Relaxed structures from a DFT study of these cases:
- W on Ga's site with added H near the interface of amorphous HfO2 on amorphous InGa3Zn2O8
- W on Ga's site near the interface of amorphous HfO2 on amorphous InGa3Zn2O8

They can include metastable forms and reference structures, such as a clean host or a free molecule. Learned potentials proposed many of the starting structures, and made any amorphous part.

A periodic cell (Ga29Hf40In10O160WZn20, charge +1), relaxed in r2SCAN:
260
Lattice="11 0 0 0 11 0 0 0 25.96" pbc="T T T"
O 6.295 8.384 0.011
Ga 0.86 4.85 0.198
O 0.625 1.326 0.36
Ga 1.813 9.346 0.541
O 4.519 5.735 0.727
O 4.262 10.978 0.655
O 0.55 8.031 0.811
O 3.448 8.446 0.909
Zn 4.765 1.878 0.976
O 10.266 5.826 0.958
In 9.738 2.427 1.085
O 7.691 9.957 1.335
Zn 7.28 0.848 1.716
O 1.829 5.493 1.69
O 7.182 5.851 1.71
Zn 7.08 7.958 1.788
In 9.782 9.808 1.835
O 1.032 10.35 1.927
Ga 1.399 1.276 2.112
O 6.22 2.598 2.135
Zn 5.717 4.555 2.07
Ga 4.491 9.75 2.083
O 3.152 2.008 2.161
Ga 0.51 6.767 2.276
O 9.038 7.775 2.328
O 0.592 3.018 2.377
O 9.347 0.852 2.469
Ga 8.899 5.591 2.521
In 3.469 6.738 2.459
O 8.903 3.706 2.552
Zn 2.627 3.816 2.695
O 5.229 8.051 2.852
O 5.761 0.029 2.961
O 1.713 7.842 3.165
O 4.248 4.851 3.365
O 3.342 10.146 3.477
Zn 7.559 2.841 3.613
O 10.592 5.787 3.567
Zn 4.062 0.991 3.676
Ga 1.504 9.65 3.726
Ga 0.165 4.054 3.879
O 10.31 9.623 3.999
O 1.17 0.734 4.054
O 8.175 6.025 4.285
Ga 6.739 10.603 4.436
In 10.081 0.782 4.501
In 9.069 7.92 4.487
O 1.897 4.242 4.576
Ga 5.464 7.827 4.697
O 7.103 8.844 4.687
O 8.005 0.936 4.91
O 3.481 6.837 4.852
O 10.25 2.946 5.032
O 6.651 3.508 5.122
O 3.696 1.977 5.223
Ga 3.492 4.984 5.155
Ga 7.239 5.153 5.555
O 1.623 9.288 5.593
O 5.885 6.371 5.704
O 5.835 0.2 5.936
In 1.92 1.251 5.977
Zn 5.097 2.837 6.147
Ga 2.765 7.983 6.072
O 4.58 8.635 6.33
O 9.719 7.88 6.469
O 10.82 0.319 6.563
Zn 10.995 9.312 6.643
Ga 7.409 1.059 6.72
Ga 10.477 3.367 6.8
O 4.091 4.441 6.846
Ga 4.717 10.332 7.079
O 1.121 2.674 7.293
O 10.503 5.12 7.311
O 7.913 5.186 7.306
O 3.025 0.011 7.374
Zn 5.672 7.176 7.396
O 6.31 2.267 7.584
O 9.11 2.312 7.561
Ga 9.126 6.592 7.635
O 2.101 7.344 7.672
O 8.281 10.723 7.729
Zn 1.023 5.791 8.09
Ga 9.87 0.629 8.168
O 7.366 7.615 8.293
O 0.421 9.714 8.636
O 5.751 10.38 8.596
In 7.72 3.543 8.658
Ga 4.266 4.534 8.753
Ga 7.372 9.413 8.845
Ga 2.203 10.244 8.847
O 4.607 6.519 8.872
Zn 1.848 2.433 8.988
Zn 5.516 1.369 9.206
O 3.831 2.738 9.222
O 10.235 6.932 9.236
Ga 2.953 7.279 9.375
O 3.52 9.089 9.431
O 2.382 5.335 9.477
O 6.051 4.503 9.643
Ga 10.544 8.726 9.943
O 2.083 0.653 10.008
O 9.916 0.916 10.009
O 7.225 1.921 10.049
O 8.793 9.365 10.106
In 6.361 6.555 10.199
O 8.888 4.127 10.475
O 0.918 2.983 10.618
O 6.333 8.774 10.606
Ga 9.62 5.828 10.665
O 1.63 7.754 10.707
Ga 4.733 9.749 10.736
O 4.977 0.555 10.941
Ga 8.326 0.804 11.011
Zn 0.533 0.468 11.083
Ga 1.734 4.556 11.114
O 8.207 6.821 11.196
In 3.454 1.889 11.267
Zn 7.112 3.391 11.46
O 0.139 5.406 11.63
O 3.39 3.963 11.698
Ga 7.908 8.68 11.741
O 0.062 9.537 11.656
O 5.032 6.593 11.811
In 10.168 3.072 12.027
O 4.038 9.119 12.343
O 7.997 10.531 12.334
O 8.222 2.026 12.496
W 1.34 8.11 12.515
Ga 4.567 5.033 12.552
O 10.876 1.164 12.764
O 6.085 4.034 12.866
O 2.77 0.948 12.963
O 2.318 6.46 13.037
Zn 5.512 7.979 13.138
O 10.788 7.524 13.229
Zn 10.028 10.386 13.242
O 1.178 3.639 13.282
O 7.442 8.062 13.424
O 9.664 4.31 13.673
Zn 3.401 10.239 13.703
Hf 0.355 5.475 13.812
Hf 7.36 0.828 14.148
Hf 1.409 1.836 14.13
O 2.053 8.578 14.317
O 4.367 5.225 14.443
O 5.629 2.018 14.697
Zn 8.314 6.857 14.652
O 8.892 10.688 14.813
Hf 3.236 6.883 14.925
Hf 5.884 4.018 14.971
O 4.919 7.978 14.993
O 0.604 0.025 15.162
O 8.318 2.169 15.339
O 7.483 5.127 15.326
O 6.069 10.621 15.266
O 1.68 5.548 15.408
O 2.825 2.346 15.528
O 10.998 2.474 15.541
O 10.137 5.945 15.481
O 3.302 10.539 15.59
Hf 9.312 4.003 15.763
Hf 9.892 0.874 16.116
Hf 4.544 1.016 16.133
O 7.815 7.728 16.326
Hf 1.456 9.537 16.253
Hf 6.134 8.906 16.484
O 2.595 7.651 16.721
O 10.937 8.108 16.709
O 5.545 4.015 16.956
O 10.991 4.18 17.122
Hf 0.698 6.247 17.088
Hf 1.815 3.086 17.166
O 10.262 10.404 17.488
O 5.921 1.246 17.597
O 8.466 4.383 17.577
O 5.386 7.224 17.557
Hf 6.866 5.745 17.781
Hf 9.133 8.52 17.764
O 7.551 9.812 17.832
O 9.456 1.863 17.882
O 3.511 2.004 17.911
O 2.216 10.101 17.944
O 4.978 9.746 18
O 2.219 4.89 18.051
O 1.026 1.774 18.435
Hf 3.639 8.149 18.501
Hf 5.312 2.93 18.763
O 8.218 6.917 18.758
Hf 10.003 3.693 18.903
O 10.73 5.839 18.9
O 1.621 7.587 19.059
Hf 6.403 10.997 19.229
Hf 10.059 0.44 19.251
Hf 2.683 0.564 19.332
O 6.047 4.888 19.361
O 10.11 8.524 19.558
O 3.802 6.536 19.729
O 6.924 2.162 19.772
O 4.636 0.969 19.989
Hf 1.751 5.682 19.95
O 3.242 9.496 20.145
O 8.353 10.847 20.131
O 8.789 4.57 20.211
O 0.774 10.865 20.185
O 0.691 3.929 20.274
O 9.85 2.12 20.445
O 4.248 3.479 20.426
Hf 9.45 6.534 20.465
Hf 0.945 8.839 20.576
O 6.145 9.787 20.945
O 2.359 1.696 21.101
Hf 4.73 5.362 21.182
Hf 7.616 3.277 21.309
O 0.386 6.829 21.294
O 8.071 7.727 21.35
Hf 0.537 2.332 21.537
O 2.631 5.586 21.761
Hf 8.1 9.667 21.831
Hf 4.371 9.077 21.884
O 10.283 9.523 21.947
Hf 4.217 2.045 21.996
O 6.629 4.922 21.961
O 5.303 7.208 22.032
O 2.28 8.454 22.177
O 9.12 5.696 22.442
O 6.233 2.151 22.496
O 4.215 10.997 22.52
O 8.706 2.827 22.949
O 4.244 3.994 22.899
Hf 7.233 6.692 22.949
O 0.462 3.514 23.122
Hf 1.622 6.774 23.098
O 0.432 0.958 23.217
O 7.209 8.722 23.51
O 8.673 10.784 23.514
Hf 10.672 10.176 23.773
Hf 9.634 4.413 23.897
O 3.158 1.738 24.017
O 0.297 8.21 23.966
O 4.282 8.946 24.023
Hf 7.104 2.195 24.411
O 3.105 6.372 24.408
O 0.306 5.801 24.525
O 5.797 5.967 24.462
Hf 3.908 10.883 24.557
O 6.059 0.317 24.69
Hf 1.26 2.204 24.658
O 8.492 6.532 24.715
Hf 4.139 4.486 24.793
O 1.901 10.286 24.937
O 8.018 3.918 25.079
Hf 7.491 9.971 25.169
O 5.417 3 25.399
Hf 10.18 7.366 25.41
Hf 4.637 7.464 25.355
O 10.667 3.5 25.525
O 2.324 3.837 25.473
O 9.6 9.418 25.527
Zn 7.189 5.482 25.811
O 8.204 1.266 25.887

A periodic cell (Ga29Hf40In10O160WZn20, charge +3), relaxed in HSE06:
260
Lattice="11 0 0 0 11 0 0 0 25.96" pbc="T T T"
O 6.365 8.402 0.013
Ga 0.914 4.938 0.164
O 0.662 1.436 0.46
Ga 1.866 9.391 0.556
O 4.421 10.956 0.643
O 4.58 5.772 0.751
O 0.601 8.08 0.823
Zn 4.877 1.864 0.943
O 10.326 5.883 0.95
O 3.495 8.476 0.911
In 9.754 2.443 1.057
O 7.776 9.956 1.349
O 1.887 5.595 1.645
O 7.269 5.856 1.737
Zn 7.359 0.839 1.773
Zn 7.165 7.958 1.787
In 9.839 9.819 1.886
O 1.059 10.377 1.943
Zn 5.775 4.571 2.039
O 3.24 1.968 2.088
Ga 4.593 9.769 2.091
Ga 1.46 1.313 2.177
O 6.263 2.613 2.169
Zn 2.731 3.847 2.293
Ga 0.534 6.812 2.282
In 3.519 6.804 2.426
O 9.131 7.791 2.374
O 9.429 0.874 2.48
O 8.954 3.682 2.524
Ga 8.988 5.552 2.55
O 0.873 3.128 2.574
O 5.323 8.08 2.833
O 5.849 0.037 3.009
O 1.747 7.866 3.194
O 4.187 4.763 3.291
O 3.408 10.191 3.441
Zn 4.151 1.047 3.639
Zn 7.594 2.892 3.632
O 10.678 5.766 3.562
Ga 1.591 9.688 3.699
O 1.206 0.717 4.072
Ga 0.399 4.137 4.054
O 10.295 9.644 4.079
O 8.263 5.995 4.32
In 10.105 0.8 4.508
In 9.081 7.913 4.508
Ga 6.765 10.588 4.509
O 3.676 6.881 4.698
Ga 5.537 7.789 4.689
O 7.14 8.829 4.74
O 8.023 0.939 4.934
O 10.364 2.94 5.035
O 1.858 4.623 5.148
Ga 3.672 5.009 5.075
O 3.722 2.01 5.195
O 6.735 3.526 5.193
Ga 7.362 5.164 5.646
O 1.707 9.326 5.561
O 5.935 6.309 5.71
Ga 2.815 7.959 5.915
O 5.852 0.165 6.014
In 2.008 1.157 5.96
Zn 5.13 2.829 6.164
O 4.598 8.617 6.312
O 9.789 7.781 6.465
Zn 0.014 9.282 6.503
O 10.822 0.305 6.564
Ga 7.407 1.11 6.719
Ga 10.514 3.216 6.826
O 4.091 4.434 6.85
Zn 1.751 5.037 7.136
Ga 4.733 10.27 7.145
O 1.22 2.592 7.263
O 10.818 4.926 7.351
O 8.147 5.177 7.356
O 2.175 7.034 7.352
Zn 5.541 7.103 7.389
O 3.045 10.972 7.391
Ga 9.644 6.32 7.546
O 6.317 2.269 7.631
O 9.103 2.262 7.583
O 8.248 10.687 7.645
Ga 9.838 0.553 8.134
O 7 7.673 8.46
O 0.4 9.553 8.508
In 7.721 3.519 8.701
Ga 7.355 9.421 8.707
O 5.697 10.335 8.734
Ga 4.309 4.41 8.815
Ga 2.143 10.138 8.792
O 4.564 6.384 8.904
Zn 1.909 2.271 8.966
Ga 2.84 7.046 9.088
O 2.426 5.031 9.17
Zn 5.48 1.311 9.348
O 3.892 2.606 9.281
O 10.146 6.896 9.284
O 3.424 8.918 9.292
O 6.082 4.466 9.697
Ga 10.404 8.685 9.795
O 2.046 0.513 9.974
O 9.893 0.767 9.956
O 8.667 9.287 10.037
O 7.211 1.848 10.081
In 6.264 6.593 10.225
O 8.836 4.082 10.519
O 0.983 2.826 10.615
O 1.817 7.264 10.641
Ga 9.545 5.806 10.7
Ga 4.517 9.656 10.7
Ga 1.683 4.517 10.81
Ga 8.352 0.787 11.044
Zn 0.494 0.387 11.072
O 4.782 0.439 11.089
O 6.042 8.69 11.128
O 8.132 6.811 11.211
In 3.275 1.852 11.337
O 0.367 9.311 11.321
Zn 7.04 3.398 11.489
O 0.111 5.219 11.526
O 3.241 3.95 11.679
Ga 7.871 8.66 11.759
O 5.108 6.373 11.951
In 10.159 3.111 12.068
O 3.173 9.157 12.068
W 1.546 8.053 12.265
O 8.204 10.432 12.29
O 8.103 1.972 12.539
O 10.751 1.142 12.664
Ga 4.458 4.856 12.651
O 10.95 7.412 12.936
O 2.517 0.993 13.028
O 5.884 3.693 12.966
O 2.319 6.426 12.962
Zn 5.768 7.65 13.2
O 0.965 3.572 13.392
O 7.613 8.075 13.507
Zn 9.699 10.764 13.515
O 9.498 4.486 13.568
Hf 0.321 5.49 13.729
Zn 3.175 10.274 13.686
Hf 6.924 1.182 14.166
O 1.91 8.609 14.158
Hf 1.153 1.808 14.271
O 4.328 5.269 14.495
Zn 8.426 6.893 14.736
Hf 3.163 6.966 14.846
O 4.864 8.083 14.838
O 5.154 2.023 14.94
O 8.382 0.057 14.962
Hf 5.828 3.987 15.125
O 0.205 10.936 15.135
O 10.312 2.364 15.248
O 7.611 2.694 15.234
O 5.84 10.658 15.195
O 1.618 5.688 15.315
O 10.107 5.95 15.446
O 7.311 5.325 15.46
O 2.94 10.658 15.537
O 2.299 2.44 15.739
Hf 9.153 4.074 15.651
Hf 9.626 0.822 16.259
Hf 1.306 9.573 16.331
Hf 4.465 0.734 16.373
O 7.854 7.84 16.353
Hf 6.13 8.944 16.38
O 2.524 7.779 16.645
O 10.836 8.093 16.766
O 0.028 4.058 17.023
Hf 0.629 6.221 17.016
O 5.476 4.113 17.073
Hf 1.88 3.148 17.488
O 5.39 7.351 17.514
O 8.488 4.444 17.553
O 4.775 9.907 17.606
O 10.278 10.411 17.576
O 5.99 1.287 17.673
Hf 6.857 5.797 17.75
Hf 9.074 8.56 17.86
O 7.466 9.865 17.873
O 9.362 1.865 17.953
O 3.53 1.959 18.01
O 2.217 5.088 17.997
O 2.145 10.156 17.983
Hf 3.609 8.231 18.437
O 0.955 1.738 18.574
Hf 5.374 2.966 18.814
O 8.196 6.945 18.787
Hf 9.998 3.722 18.851
O 10.735 5.841 18.861
O 1.647 7.693 19.099
Hf 6.566 0.154 19.33
Hf 10.214 0.525 19.326
Hf 2.761 0.519 19.449
O 6.084 4.938 19.381
O 10.101 8.503 19.628
O 3.831 6.6 19.683
O 7.011 2.226 19.835
Hf 1.789 5.786 19.93
O 4.737 1.021 20.05
O 3.469 9.563 20.073
O 0.815 3.951 20.158
O 8.823 4.59 20.178
O 8.477 10.902 20.171
O 0.867 10.845 20.292
O 4.275 3.523 20.431
O 9.932 2.197 20.495
Hf 9.463 6.534 20.464
Hf 0.891 8.835 20.635
O 6.25 9.852 20.962
O 2.427 1.725 21.136
Hf 4.774 5.424 21.136
O 0.407 6.824 21.316
Hf 7.693 3.358 21.374
O 8.132 7.743 21.39
Hf 0.633 2.454 21.55
O 2.687 5.645 21.732
Hf 4.463 9.118 21.872
Hf 8.17 9.689 21.867
Hf 4.291 2.095 22.021
O 6.649 4.971 21.971
O 5.36 7.251 22.028
O 10.324 9.535 21.999
O 2.36 8.48 22.104
O 9.126 5.653 22.419
O 4.27 0.033 22.532
O 6.299 2.217 22.525
O 4.279 4.037 22.895
O 8.761 2.87 23.007
Hf 7.276 6.715 22.957
Hf 1.715 6.822 23.092
O 0.55 3.581 23.155
O 0.477 1.031 23.255
O 7.277 8.751 23.53
O 8.735 10.821 23.538
Hf 10.732 10.239 23.8
Hf 9.684 4.467 23.939
O 0.422 8.282 23.99
O 4.32 8.975 24.025
O 3.227 1.787 24.054
Hf 7.172 2.226 24.432
O 3.175 6.393 24.413
O 0.373 5.861 24.506
O 5.859 5.995 24.488
Hf 3.984 10.916 24.561
O 6.134 0.356 24.674
Hf 1.328 2.237 24.704
O 8.594 6.529 24.692
Hf 4.208 4.519 24.778
O 1.961 10.396 24.996
O 8.104 3.932 25.143
Hf 7.555 10.004 25.185
O 5.491 3.048 25.408
Hf 10.261 7.425 25.399
Hf 4.701 7.505 25.36
O 2.4 3.874 25.546
O 9.664 9.45 25.525
O 10.744 3.552 25.554
Zn 7.28 5.525 25.823
O 8.246 1.278 25.922

A periodic cell (Ga29Hf40In10O160WZn20, charge +2, net moment 1 μB), relaxed in HSE06:
260
Lattice="11 0 0 0 11 0 0 0 25.96" pbc="T T T"
O 6.368 8.375 0.006
Ga 0.914 4.923 0.163
O 0.659 1.429 0.466
Ga 1.857 9.38 0.562
O 4.405 10.954 0.65
O 4.567 5.764 0.769
O 0.602 8.06 0.817
O 3.489 8.47 0.921
Zn 4.859 1.862 0.95
O 10.315 5.869 0.95
In 9.747 2.449 1.066
O 7.753 9.958 1.339
O 1.872 5.587 1.651
O 7.252 5.851 1.728
Zn 7.342 0.842 1.758
Zn 7.146 7.955 1.79
In 9.818 9.824 1.872
O 1.043 10.37 1.942
Zn 5.75 4.575 2.044
O 3.224 1.972 2.103
Ga 4.571 9.774 2.105
Ga 1.446 1.311 2.183
O 6.245 2.619 2.168
Zn 2.712 3.848 2.315
Ga 0.513 6.805 2.281
In 3.498 6.809 2.44
O 9.113 7.794 2.367
O 9.408 0.877 2.477
O 8.929 3.682 2.537
O 0.847 3.13 2.578
Ga 8.96 5.554 2.557
O 5.303 8.085 2.85
O 5.823 0.048 3.011
O 1.717 7.867 3.199
O 4.157 4.78 3.311
O 3.378 10.194 3.451
Zn 7.56 2.893 3.649
O 10.642 5.771 3.564
Zn 4.121 1.048 3.666
Ga 1.551 9.691 3.708
O 1.184 0.728 4.069
Ga 0.361 4.14 4.057
O 10.275 9.656 4.056
O 8.213 6.024 4.311
In 10.079 0.809 4.505
In 9.06 7.933 4.502
Ga 6.742 10.613 4.514
O 3.635 6.902 4.719
Ga 5.508 7.819 4.713
O 7.12 8.854 4.742
O 7.995 0.971 4.933
O 10.331 2.947 5.042
O 1.808 4.647 5.15
Ga 3.618 5.034 5.088
O 3.676 2.042 5.202
O 6.655 3.578 5.168
Ga 7.307 5.201 5.64
O 1.661 9.344 5.574
O 5.894 6.354 5.755
Ga 2.773 7.982 5.936
O 5.826 0.191 6.009
In 1.961 1.187 5.973
Zn 5.075 2.872 6.183
O 4.552 8.652 6.311
O 9.775 7.799 6.45
O 10.799 0.325 6.544
Zn 10.985 9.299 6.549
Ga 7.398 1.121 6.739
Ga 10.458 3.232 6.839
O 3.995 4.486 6.881
Zn 1.694 5.098 7.142
Ga 4.711 10.299 7.152
O 1.167 2.615 7.278
O 10.771 4.949 7.344
O 8.116 5.19 7.328
O 3.017 0.009 7.395
O 2.088 7.086 7.372
Zn 5.439 7.143 7.433
Ga 9.593 6.35 7.549
O 6.277 2.292 7.608
O 9.054 2.256 7.578
O 8.243 10.685 7.647
Ga 9.842 0.522 8.153
O 6.944 7.696 8.46
O 0.302 9.721 8.578
In 7.663 3.565 8.681
Ga 7.353 9.429 8.734
O 5.705 10.375 8.707
Ga 2.104 10.21 8.81
Ga 4.218 4.511 8.855
Zn 1.846 2.353 8.995
O 4.424 6.482 8.953
Ga 2.651 7.138 9.162
Zn 5.42 1.346 9.305
O 3.823 2.685 9.278
O 2.324 5.159 9.293
O 10.023 6.944 9.265
O 3.382 8.98 9.291
O 6.013 4.551 9.635
Ga 10.504 8.679 9.931
O 2.012 0.586 9.992
O 9.817 0.861 9.961
O 7.109 1.946 10.07
O 8.665 9.313 10.082
In 6.188 6.638 10.227
O 8.787 4.132 10.489
O 1.347 7.739 10.453
O 0.869 2.885 10.614
Ga 9.48 5.851 10.686
Ga 4.446 9.667 10.736
Ga 1.616 4.532 10.918
O 4.759 0.455 11.034
Ga 8.259 0.87 10.987
Zn 0.443 0.5 11.059
O 5.983 8.709 11.109
O 8.049 6.827 11.222
In 3.301 1.875 11.338
Zn 7.051 3.483 11.479
O 0.06 5.341 11.54
O 10.993 9.549 11.635
O 3.228 3.96 11.687
Ga 7.804 8.715 11.723
O 5.063 6.418 11.982
In 10.106 3.137 12.093
O 3.103 9.188 12.07
O 7.914 10.575 12.274
W 1.418 8.161 12.352
O 8.175 2.069 12.472
O 10.764 1.178 12.718
Ga 4.438 4.882 12.664
O 5.894 3.763 12.925
O 2.285 6.497 12.938
O 2.562 1.022 13.033
O 10.885 7.476 13.087
Zn 9.783 10.537 13.133
Zn 5.824 7.627 13.238
O 0.977 3.643 13.309
O 7.668 8.12 13.489
O 9.491 4.539 13.582
Hf 0.328 5.536 13.742
Zn 3.14 10.286 13.693
Hf 7.121 1.028 14.094
Hf 1.196 1.885 14.232
O 1.953 8.616 14.328
O 4.356 5.216 14.514
Zn 8.464 6.851 14.683
O 5.289 1.907 14.824
Hf 3.208 6.941 14.841
O 8.69 10.966 14.778
O 4.94 8.03 14.883
Hf 5.893 3.892 15.067
O 10.393 2.408 15.218
O 7.708 2.608 15.168
O 0.503 0.064 15.28
O 1.662 5.663 15.305
O 6.096 10.597 15.27
O 7.348 5.265 15.44
O 10.149 5.918 15.495
O 3.181 10.575 15.568
O 2.384 2.523 15.667
Hf 9.193 4.042 15.651
Hf 9.808 0.775 16.17
Hf 4.651 0.698 16.337
O 7.923 7.764 16.334
Hf 1.445 9.516 16.28
Hf 6.215 8.867 16.424
O 2.635 7.676 16.688
O 10.95 8.066 16.76
O 0.102 4.023 17.044
O 5.544 4.026 17.034
Hf 0.711 6.184 17.023
Hf 1.964 3.111 17.45
O 8.53 4.382 17.556
O 5.457 7.293 17.557
O 10.284 10.351 17.562
O 6.114 1.266 17.669
Hf 6.902 5.731 17.731
O 4.928 9.888 17.71
Hf 9.162 8.491 17.833
O 9.475 1.826 17.893
O 3.618 1.898 17.943
O 7.548 9.767 17.889
O 2.283 5.033 18.018
O 2.267 10.055 17.974
O 1.063 1.673 18.539
Hf 3.672 8.193 18.457
Hf 5.426 2.914 18.801
Hf 10.054 3.677 18.837
O 8.249 6.879 18.771
O 10.787 5.802 18.866
O 1.697 7.643 19.115
Hf 6.583 0.063 19.291
Hf 10.231 0.475 19.28
Hf 2.796 0.477 19.395
O 6.128 4.873 19.368
O 10.142 8.447 19.624
O 3.873 6.553 19.696
O 7.043 2.171 19.848
Hf 1.822 5.737 19.936
O 4.764 0.982 20.026
O 3.487 9.517 20.107
O 0.849 3.906 20.175
O 8.878 4.538 20.186
O 0.893 10.794 20.243
O 8.5 10.854 20.151
O 4.3 3.483 20.415
O 9.981 2.142 20.463
Hf 9.493 6.494 20.454
Hf 0.935 8.801 20.623
O 6.268 9.806 20.961
O 2.452 1.665 21.125
Hf 4.797 5.379 21.132
O 0.433 6.785 21.323
Hf 7.71 3.325 21.355
O 8.158 7.711 21.386
Hf 0.662 2.399 21.538
O 2.713 5.615 21.744
Hf 8.194 9.659 21.848
Hf 4.486 9.088 21.883
Hf 4.311 2.052 21.994
O 6.67 4.942 21.966
O 5.374 7.214 22.033
O 10.349 9.515 21.989
O 2.373 8.453 22.127
O 9.142 5.632 22.425
O 4.3 0.006 22.541
O 6.311 2.19 22.526
O 4.291 3.993 22.887
Hf 7.285 6.694 22.95
O 8.777 2.833 22.992
Hf 1.719 6.795 23.088
O 0.559 3.538 23.15
O 0.492 0.997 23.256
O 7.271 8.732 23.513
O 8.743 10.787 23.531
Hf 10.74 10.21 23.793
Hf 9.701 4.427 23.916
O 0.421 8.255 23.991
O 4.321 8.951 24.041
O 3.227 1.76 24.058
Hf 7.173 2.212 24.426
O 3.178 6.365 24.418
O 0.373 5.835 24.505
O 5.853 5.967 24.492
Hf 3.986 10.896 24.565
O 6.138 0.337 24.686
Hf 1.331 2.213 24.704
O 8.582 6.535 24.692
Hf 4.209 4.494 24.762
O 1.958 10.377 24.999
O 8.105 3.925 25.115
Hf 7.553 9.976 25.17
O 5.491 3.032 25.409
Hf 10.257 7.401 25.396
Hf 4.696 7.476 25.372
O 2.4 3.856 25.544
O 9.662 9.432 25.531
O 10.743 3.537 25.556
Zn 7.287 5.51 25.817
O 8.253 1.282 25.92
